Relaxed point defects in Cu2MgSiTe4 (Pmn21)

Each is one defect in a periodic cell, named by the atoms that it adds and removes. Nearby atoms may have rearranged, and its site needn't be the most stable one. Unless it was free, the lattice is the bulk crystal's, which may come from another functional.

One interstitial H atom (Cu12HMg6Si6Te24, charge +1), loosely relaxed in HSE06:
49
Lattice="0 7.2978 -7.0091 8.5733 0 -7.0091 -8.5733 -7.2978 -7.0091" pbc="T T T"
Te 0.007 -1.145 -18.292
Si 0.003 1.256 -17.563
Te 0.007 -5.829 -15.065
Te 0.011 1.491 -15.065
Te 6.31 4.83 -14.957
Te -2.269 -2.487 -14.945
Te -4.252 1.164 -14.787
Te 4.304 1.172 -14.782
Mg 0.029 -1.103 -14.22
Si -4.265 -1.244 -14.078
Cu -2.147 -4.916 -14.034
Cu -2.143 2.397 -14.024
Cu 2.176 2.377 -14.008
Te -4.301 -1.433 -11.552
Te 4.242 -1.425 -11.553
Te -2.01 -4.846 -11.461
Te 1.992 -4.821 -11.486
Te -2.021 2.496 -11.454
Te 6.576 2.502 -11.45
Te 4.295 5.844 -11.548
Te 2.034 2.519 -11.448
Te 0.094 -1.076 -11.349
H -1.694 -1.033 -11.167
Mg -4.328 -6.187 -10.563
Cu -2.183 -2.456 -10.52
Cu -6.471 -2.398 -10.485
Mg -4.314 1.147 -10.545
Mg 4.308 1.144 -10.544
Si 0.011 1.377 -10.527
Cu 6.453 4.92 -10.51
Cu 2.114 4.957 -10.505
Cu 2.187 -2.484 -10.444
Te 0.001 1.472 -8.03
Te -6.254 -2.506 -7.935
Te -2.255 -2.464 -7.929
Te 2.296 -2.485 -7.902
Te 2.306 4.817 -7.942
Te 4.301 1.164 -7.769
Si -4.275 -1.234 -7.061
Mg 0.023 6.201 -7.069
Cu -6.391 -4.942 -7.034
Si 4.315 -1.242 -7.046
Mg 0.031 -1.095 -7.03
Cu -2.155 2.407 -7.009
Cu 2.175 2.39 -7.014
Te 1.992 2.494 -4.453
Te -0.026 -1.148 -4.262
Si -0.01 1.264 -3.551
Cu -2.169 -2.369 -3.506

One interstitial H atom (Cu12HMg6Si6Te24, atomic moments summing to 0.7 μB), relaxed in HSE06:
49
Lattice="0 7.2978 -7.0091 8.5733 0 -7.0091 -8.5733 -7.2978 -7.0091" pbc="T T T"
Te -0.061 -1.103 -18.341
Si 0.07 1.305 -17.602
Te 0.009 -5.835 -15.065
Te 0.043 1.441 -15.088
Te -2.277 -2.506 -15.04
Te 6.301 4.801 -14.97
Te -4.263 1.138 -14.862
Te 4.308 1.144 -14.788
Si -4.303 -1.288 -14.212
Mg 0.007 -1.14 -14.152
Cu -2.129 -4.875 -13.972
Cu -2.125 2.297 -14.044
Cu 2.188 2.377 -14.04
Te -4.424 -1.679 -11.747
Te 4.279 5.932 -11.58
Te 4.294 -1.451 -11.541
Te -1.96 2.446 -11.486
Te 2.067 2.502 -11.484
Te 6.587 2.482 -11.478
Te 2.203 -4.951 -11.426
Te -1.889 -4.613 -11.404
Te 0.112 -1.165 -11.355
Mg -4.212 -6.056 -10.658
Mg 4.318 1.127 -10.559
Si 0.069 1.252 -10.612
Cu 2.118 4.94 -10.599
Cu 6.404 4.915 -10.585
Cu 2.173 -2.509 -10.534
Cu -6.583 -2.372 -10.484
Mg -3.998 0.773 -10.524
Cu -2.184 -1.859 -10.411
H -2.383 -0.368 -9.887
Te 0.016 1.425 -8.101
Te 2.307 -2.493 -7.959
Te 2.253 4.78 -8.043
Te -6.26 -2.52 -7.938
Te -2.284 -2.537 -7.9
Te 4.332 1.172 -7.772
Si 4.307 -1.245 -7.079
Mg 0.016 -1.131 -7.088
Mg 0.015 6.182 -7.104
Cu -6.38 -4.963 -6.99
Si -4.275 -1.25 -7.035
Cu -2.13 2.362 -7.041
Cu 2.162 2.373 -7.044
Te 1.981 2.509 -4.469
Te -0.027 -1.155 -4.303
Si 0.002 1.249 -3.56
Cu -2.133 -2.426 -3.522

One interstitial H atom (Cu12HMg6Si6Te24, charge -1), relaxed in HSE06:
49
Lattice="0 7.2978 -7.0091 8.5733 0 -7.0091 -8.5733 -7.2978 -7.0091" pbc="T T T"
Te -0.014 -1.178 -18.237
Si 0.026 1.241 -17.546
Te 0.017 -5.845 -15.019
Te 0.032 1.469 -15.039
Te 2.22 -2.361 -14.867
Te 6.367 4.862 -14.898
Te -2.523 -2.31 -14.819
Te -4.278 1.249 -14.794
Te 4.359 1.183 -14.723
Cu -2.112 -4.732 -14.055
Mg -0.2 -1.133 -14.086
Cu -2.125 2.359 -13.965
Cu 2.199 2.357 -14.001
Si -4.995 -0.929 -13.739
H -6.258 -0.288 -13.172
Te -1.969 -4.847 -11.45
Te 2.032 -4.83 -11.462
Te 4.319 -1.438 -11.499
Te 4.35 5.808 -11.518
Te -4.241 -1.509 -11.409
Te -1.998 2.452 -11.39
Te 2.017 2.458 -11.43
Te 6.611 2.5 -11.388
Te 0.035 -1.178 -11.272
Cu 2.144 4.913 -10.554
Mg -4.264 -6.211 -10.545
Cu -2.05 -2.449 -10.478
Cu 2.156 -2.415 -10.48
Mg -4.309 1.073 -10.498
Mg 4.319 1.137 -10.499
Si 0.012 1.219 -10.523
Cu -6.444 -2.35 -10.426
Cu 6.473 4.895 -10.315
Te 0.008 1.399 -8.012
Te 2.245 4.657 -8.002
Te -2.303 -2.503 -7.904
Te 2.333 -2.499 -7.909
Te 4.365 1.163 -7.714
Cu -6.392 -4.8 -7.06
Si 4.337 -1.253 -7.012
Si -4.283 -1.231 -7.002
Mg 0.013 -1.172 -7.046
Cu -2.095 2.439 -6.953
Mg 0.179 6.187 -6.998
Cu 2.181 2.279 -6.949
Te 2.032 2.496 -4.395
Te 0.009 -1.151 -4.261
Cu -2.107 -2.402 -3.455
Si 0.031 1.255 -3.501
